Relaxed crystal structures

Li4Ge5O12 (C2/c), relaxed in r2SCAN:
{"group": "C2/c", "cell": {"a": 8.128, "b": 8.128, "c": 12.857, "beta": 108.01}, "sites": [["Li", "4a", 0, 0, 0], ["Li", "4e", 0, 0.8848, 0.25], ["Li", "8f", 0.1615, 0.6215, 0.0778], ["Ge", "4c", 0.25, 0.25, 0], ["Ge", "8f", 0.0814, 0.2485, 0.1627], ["Ge", "8f", 0.3276, 0.0028, 0.164], ["O", "8f", 0.3206, 0.2435, 0.1604], ["O", "8f", 0.6057, 0.5232, 0.1724], ["O", "8f", 0.3509, 0.7668, 0.1747], ["O", "8f", 0.0745, 0.4883, 0.1782], ["O", "8f", 0.2429, 0.4806, 0.9853], ["O", "8f", 0.9746, 0.7489, 0.9861]]}

Li4Ge5O12 (I212121), relaxed in r2SCAN:
{"group": "I2_12_12_1", "cell": {"a": 17.25, "b": 5.775, "c": 8.131}, "sites": [["Li", "4a", 0.3324, 0, 0.25], ["Li", "4c", 0, 0.25, 0.8666], ["Li", "8d", 0.3282, 0.2448, 0.8678], ["Ge", "4a", 0.6659, 0, 0.25], ["Ge", "4a", 0.001, 0, 0.25], ["Ge", "4b", 0.25, 0.7578, 0], ["Ge", "8d", 0.4133, 0.7532, 0.007], ["O", "8d", 0.0876, 0.2681, 0.7288], ["O", "8d", -0.0022, 0.5272, 0.0183], ["O", "8d", 0.4269, 0.2548, 0.7399], ["O", "8d", 0.2411, 0.2715, 0.7261], ["O", "8d", 0.3368, 0.5148, 0.0098], ["O", "8d", 0.3338, 0.9603, -0.0118]]}
